Relaxed structures from a DFT study of amorphous TaN; melt-quenched

They can include metastable forms, forms that only their symmetry keeps from distorting, and reference structures, such as a clean host or a free molecule. Many lattices were held, and may come from another functional. Learned potentials proposed many of the starting structures, and made any amorphous part.

A cell of the glass (70 N and 70 Ta atoms), relaxed in PBEsol with its volume free:
140
Lattice="11.9616 0 0 0 11.9616 0 0 0 11.9616" pbc="T T T"
Ta 1.219 1.803 0.148
N 4.593 7.859 0.099
Ta 10.328 2.671 0.237
N 5.302 10.804 0.287
N 10.881 4.675 0.413
N 10.78 7.726 0.438
Ta 8.661 8.356 0.448
N 8.085 11.776 0.703
N 6.183 1.938 1.026
N 8.426 3.644 0.955
N 3.696 5.45 1.105
Ta 4.535 3.284 1.245
Ta 1.523 10.278 1.29
Ta 5.788 8.959 1.365
N 8.861 6.461 1.493
Ta 8.165 1.625 1.593
N 11.855 2.152 1.576
Ta 2.981 7.543 1.58
Ta 10.781 9.578 1.573
Ta 1.929 4.595 1.658
N 1.078 6.684 1.681
Ta 11.019 6.142 1.777
N 2.611 2.601 1.955
Ta 3.202 0.678 2.234
Ta 8.024 10.575 2.34
N 7.506 8.51 2.403
Ta 11.735 0.291 2.471
Ta 7.748 4.949 2.503
N 5.881 4.048 2.607
N 9.984 11.211 2.716
N 4.786 7.661 2.761
N 2.054 9.05 2.856
Ta 4.635 5.606 3.019
Ta 10.972 2.976 3.118
N 9.703 4.46 3.06
N 7.336 0.357 3.303
N 0.536 4.353 3.251
Ta 9.244 7.732 3.322
N 4.609 1.377 3.592
Ta 6.426 2.243 3.663
Ta 0.562 7.914 3.697
N 3.177 4.537 3.817
N 10.962 6.55 3.821
Ta 3.93 9.231 3.764
N 3.508 11.243 3.783
Ta 6.474 7.491 4.01
Ta 9.272 0.766 4.1
Ta 1.938 2.976 4.112
Ta 1.451 10.74 4.068
N 8.077 6.073 4.243
Ta 5.598 11.477 4.172
Ta 10.308 10.151 4.561
Ta 8.83 3.982 4.848
N 0.161 9.435 4.873
N 10.183 2.33 4.991
Ta 0.035 5.307 5.018
N 5.316 5.973 4.968
N 1.376 6.733 5.044
Ta 3.309 0.749 5.325
Ta 0.143 1.171 5.25
N 9.476 8.472 5.349
N 7.227 2.748 5.399
N 3.238 8.673 5.508
N 0.482 3.299 5.745
Ta 3.963 4.624 5.754
N 9.003 11.591 5.796
N 3.418 2.677 5.911
N 1.511 11.673 5.953
N 10.195 5.066 6.087
Ta 8.673 6.733 6.116
N 6.988 7.973 6.087
Ta 5.258 9.051 6.12
N 6.289 10.858 6.161
Ta 7.12 0.802 6.409
Ta 8.165 9.758 6.414
Ta 2.223 7.487 6.813
N 2.595 5.219 6.944
Ta 6.027 6.2 6.916
Ta 10.557 2.929 6.995
Ta 2.932 10.332 6.962
N 3.815 0.19 7.327
N 11.326 1.009 7.317
Ta 1.828 3.26 7.268
N 5.362 4.163 7.346
N 1.122 9.167 7.266
Ta 7.373 3.557 7.359
N 0.305 6.575 7.524
Ta 0.166 11.056 7.51
Ta 4.729 2.049 7.608
N 8.642 1.916 7.652
N 10.149 10.022 7.706
Ta 9.465 0.043 8.017
Ta 10.61 5.513 8.061
Ta 11.304 8.332 8.092
N 9.469 7.34 8.154
Ta 5.518 10.975 8.209
N 0.048 3.827 8.469
N 1.979 1.903 8.702
Ta 4.628 8.309 8.676
Ta 1.661 5.492 8.811
N 6.003 6.701 8.875
N 2.73 7.438 8.868
Ta 8.065 6.081 9.103
Ta 8.581 9.231 9.124
N 3.777 10.204 9.188
Ta 7.091 1.085 9.267
Ta 11.888 1.682 9.34
Ta 1.814 9.323 9.329
N 0.943 11.475 9.292
Ta 3.028 0.249 9.363
N 5.053 0.862 9.428
N 7.087 3.183 9.391
Ta 9.256 3.1 9.453
Ta 5.45 4.637 9.541
N 6.428 9.336 9.513
N 8.329 11.322 9.646
N 3.477 5.056 9.71
N 9.872 5.09 9.89
N 11.819 8.715 9.924
Ta 2.859 3.125 10.18
Ta 0.028 4.335 10.639
N 8.409 7.5 10.562
N 1.085 6.197 10.678
Ta 3.261 6.813 10.813
Ta 6.272 7.586 10.778
N 6.97 5.3 10.882
Ta 11.723 10.8 11.027
Ta 9.325 0.423 11.132
N 4.872 3.276 11.196
Ta 7.13 10.582 11.219
N 11.421 0.875 11.257
N 2.983 1.154 11.251
N 1.708 9.979 11.284
Ta 7.02 3.122 11.429
Ta 3.75 9.708 11.383
Ta 5.057 0.831 11.595
N 9.903 10.182 11.591
Ta 8.942 5.297 11.735
Ta 0.68 7.913 11.691
N 1.673 3.828 11.815

A cell of the glass (70 N and 70 Ta atoms), relaxed in PBEsol with its volume free:
140
Lattice="12.0249 0 0 0 12.0249 0 0 0 12.0249" pbc="T T T"
N 11.8 6.148 0
N 3.312 5.071 0.126
N 1.136 9.62 0.122
N 3.055 11.452 0.149
N 7.301 8.81 0.29
Ta 3.219 9.234 0.29
Ta 11.121 9.755 0.285
Ta 8.101 10.789 0.385
N 4.597 7.475 0.455
N 8.603 0.885 0.834
Ta 1.463 5.285 0.933
Ta 1.233 12.009 0.875
Ta 11.998 2.685 0.993
N 1.864 7.468 1.19
N 3.776 1.86 1.256
Ta 8.816 3.041 1.362
Ta 10.546 5.383 1.389
Ta 4.596 5.57 1.612
Ta 8.735 8.235 1.733
N 4.515 9.843 1.816
Ta 7.536 5.521 1.938
N 10.894 8.438 1.893
Ta 4.076 11.904 1.889
Ta 5.495 2.775 2.03
N 0.048 10.859 2.05
N 6.003 0.58 2.096
Ta 5.717 8.185 2.137
N 10.637 3.537 2.334
N 8.527 10.412 2.312
Ta 0.92 8.817 2.353
N 9.249 6.416 2.56
N 2.18 0.398 2.743
Ta 2.392 2.558 2.743
Ta 8.058 0.631 2.811
N 2.331 4.719 2.755
N 5.988 4.582 3.004
Ta 10.465 10.243 3.155
N 10.114 0.334 3.317
N 4.493 6.952 3.25
Ta 0.246 4.366 3.494
Ta 0.211 0.314 3.631
Ta 10.923 7.062 3.613
N 4.204 2.568 3.806
Ta 3.746 9.474 3.788
Ta 10.242 2.329 3.914
Ta 2.608 6.351 3.897
N 2.126 8.368 3.918
Ta 7.587 9.725 3.971
Ta 7.451 3.316 4.084
N 5.727 9.099 4.058
Ta 5.647 1.003 4.193
N 11.658 9.025 4.414
Ta 3.022 0.035 4.62
N 7.393 11.719 4.612
Ta 5.395 5.653 4.695
N 0.444 6.082 4.797
N 9.613 6.57 5.196
N 7.342 5.025 5.335
Ta 9.469 11.865 5.286
N 11.26 3.566 5.429
N 3.569 5.224 5.443
Ta 0.913 2.307 5.469
N 3.959 10.471 5.529
N 1.168 0.199 5.574
N 6.355 2.393 5.574
Ta 9.835 8.64 5.582
Ta 9.409 4.557 5.698
Ta 1.037 8.002 5.723
Ta 4.114 3.01 5.785
N 7.724 8.825 5.79
Ta 11.921 10.545 5.978
N 4.335 0.981 6.078
Ta 1.67 4.933 6.114
N 5.628 7.097 6.109
Ta 5.565 9.134 6.108
Ta 7.716 6.805 6.363
Ta 7.189 0.652 6.553
Ta 11.145 6.418 6.717
N 9.946 10.393 6.691
N 2.28 2.948 6.865
Ta 3.684 6.952 6.925
N 9.151 0.902 7.012
Ta 10.555 2.267 7.049
Ta 6.86 3.772 7.089
N 6.392 10.872 7.225
Ta 4.373 11.451 7.287
N 8.984 3.664 7.507
N 9.437 7.72 7.582
Ta 0.965 0.349 7.722
N 4.886 3.701 7.704
N 4.095 8.919 7.732
Ta 8.132 9.741 7.683
N 7.161 5.74 7.983
Ta 1.967 9.353 7.968
N 6.873 1.753 8.22
N 0.104 10.519 8.203
N 2.647 11.315 8.325
Ta 10.202 11.658 8.37
Ta 2.992 3.807 8.641
Ta 9.181 5.631 8.632
Ta 1.332 6.147 8.609
N 11.559 1.42 8.719
Ta 11.188 8.551 8.714
N 3.445 5.995 8.822
N 11.225 6.274 8.834
N 1.009 4.086 9.132
Ta 5.491 5.358 9.093
N 9.667 9.854 9.145
N 5.002 0.132 9.195
N 1.267 8.163 9.342
Ta 5.312 9.029 9.342
Ta 5.203 2.166 9.363
Ta 8.238 2.81 9.43
Ta 7.06 11.838 9.443
N 7.217 9.69 9.528
N 8.95 0.822 9.651
N 3.009 1.96 9.793
N 9.871 4.071 9.896
N 5.488 7.234 9.947
Ta 0.919 2.132 10.177
Ta 3.259 11.907 10.231
N 4.476 3.933 10.27
N 8.426 6.823 10.344
Ta 11.658 4.781 10.467
N 3.949 9.77 10.51
Ta 8.871 8.767 10.669
N 11.011 8.49 10.754
Ta 3.641 6.554 10.904
Ta 0.913 7.667 11.31
Ta 9.943 1.05 11.397
Ta 8.693 5.057 11.356
N 6.604 11.535 11.351
N 8.055 2.972 11.465
Ta 6.155 4.053 11.538
N 9.893 11.064 11.505
N 1.165 3.661 11.628
N 11.954 0.998 11.686
Ta 6.62 6.982 11.697
Ta 3.242 3.039 11.771
Ta 6.727 1.421 12.01

A cell of the glass (70 N and 70 Ta atoms), relaxed in PBEsol with its volume free:
140
Lattice="12.0524 0 0 0 12.0524 0 0 0 12.0524" pbc="T T T"
N 10.94 7.592 0.048
Ta 7.376 4.977 0.207
Ta 3.307 6.18 0.177
N 5.278 5.363 0.282
Ta 9.045 11.565 0.35
N 12.018 4.334 0.367
Ta 6.864 9.508 0.355
N 4.304 1.367 0.456
Ta 4.534 3.438 0.878
N 10.406 1.033 0.957
Ta 8.518 2.409 1.039
Ta 10.416 5.675 1.024
N 6.598 3.291 1.209
N 3.903 7.676 1.227
Ta 0.658 7.805 1.178
Ta 5.832 7.108 1.435
Ta 9.746 8.841 1.433
N 5.67 10.987 1.408
Ta 11.536 2.677 1.542
N 2.952 4.613 1.529
Ta 0.464 10.542 1.569
N 8.809 4.554 1.703
N 2.055 9.341 1.775
N 1.327 2.022 1.937
Ta 1.076 5.244 2.001
Ta 4.099 9.533 2.088
N 9.391 10.79 2.251
Ta 4.86 0.66 2.362
Ta 7.334 10.825 2.75
N 3.261 11.527 2.765
N 4.585 2.795 2.95
N 11.395 4.593 2.9
Ta 8.349 6.295 2.874
Ta 9.724 0.669 2.966
Ta 2.548 3.253 3.048
Ta 1.541 0.482 3.149
N 1.263 6.984 3.069
N 8.293 2.208 3.243
Ta 6.576 3.378 3.281
N 6.438 7.277 3.327
Ta 9.659 3.79 3.569
Ta 11.132 6.809 3.663
Ta 10.726 9.976 3.651
N 0.636 10.734 3.674
Ta 1.607 8.886 3.796
N 5.607 9.967 4.05
N 4.26 6.15 4.168
Ta 7.057 0.867 4.268
N 7.93 4.801 4.291
Ta 4.469 8.198 4.43
Ta 7.53 8.647 4.358
N 5.051 0.671 4.505
N 9.253 7.327 4.466
Ta 2.369 5.982 4.638
Ta 3.85 11.153 4.75
N 10.568 11.81 4.667
Ta 6.178 5.865 4.819
N 11.764 8.572 4.909
N 2.594 3.844 5.045
Ta 0.181 4.251 4.995
N 5.628 3.963 5.177
Ta 4.404 2.413 5.31
Ta 10.921 1.692 5.393
Ta 1.603 1.856 5.415
N 2.565 7.886 5.408
N 10.114 3.649 5.603
Ta 0.367 11.09 5.676
Ta 9.204 5.641 5.801
Ta 8.924 11.229 5.81
Ta 9.907 8.578 6.022
N 7.015 11.915 6.122
N 8.007 9.325 6.326
Ta 6.036 10.101 6.271
N 1.145 5.491 6.412
Ta 0.691 7.587 6.476
N 0.357 0.778 6.665
N 5.559 6.286 6.689
N 9.426 1.224 6.752
Ta 2.963 9.347 6.829
N 2.974 2.08 6.999
N 4.203 11.047 6.956
N 5.557 2.157 7.113
Ta 2.663 4.149 7.149
N 1.077 9.778 7.085
N 10.457 10.621 7.107
Ta 5.992 4.21 7.202
Ta 7.102 7.517 7.225
Ta 7.447 1.444 7.348
Ta 9.931 3.213 7.679
N 9.886 5.286 7.822
Ta 4.3 0.781 7.865
N 2.515 7.661 8.002
N 5.904 9.009 8.026
N 7.789 3.373 8.067
Ta 12.006 5.113 8.112
Ta 4.178 6.513 8.066
Ta 1.175 1.69 8.293
Ta 9.833 7.245 8.303
N 11.969 7.24 8.349
Ta 11.545 9.473 8.301
N 4.255 4.39 8.378
Ta 10.154 0.304 8.56
N 1.364 3.735 8.749
N 8.076 0.411 8.904
N 2.671 0.522 9.044
Ta 4.706 10.303 9.005
N 0.045 0.086 9.198
Ta 8.115 5.131 9.168
N 7.919 7.309 9.178
N 10.16 2.114 9.658
N 10.258 8.636 9.807
N 5.041 0.314 9.88
Ta 6.054 7.84 9.895
Ta 2.768 8.381 9.923
N 0.806 9.382 9.988
Ta 8.102 2.363 10.059
Ta 5.074 4.835 10.213
N 11.896 5.234 10.152
N 4.225 6.805 10.222
Ta 1.644 11.296 10.272
Ta 0.023 7.251 10.384
Ta 6.996 11.735 10.392
N 6.877 3.952 10.481
N 6.018 9.882 10.624
N 9.999 11.493 10.578
Ta 3.429 1.679 10.688
N 3.347 10.144 10.723
N 1.368 1.757 10.784
Ta 1.271 3.771 10.835
Ta 10.425 3.853 10.771
N 3.36 3.793 11.048
Ta 11.375 1.023 11.072
Ta 8.989 7.549 11.11
N 9.169 5.482 11.21
Ta 11.104 9.851 11.206
N 1.766 7.373 11.461
N 7.754 1.098 11.651
Ta 4.557 11.432 11.73
N 6.976 7.389 11.792
N 0.466 11.443 11.88
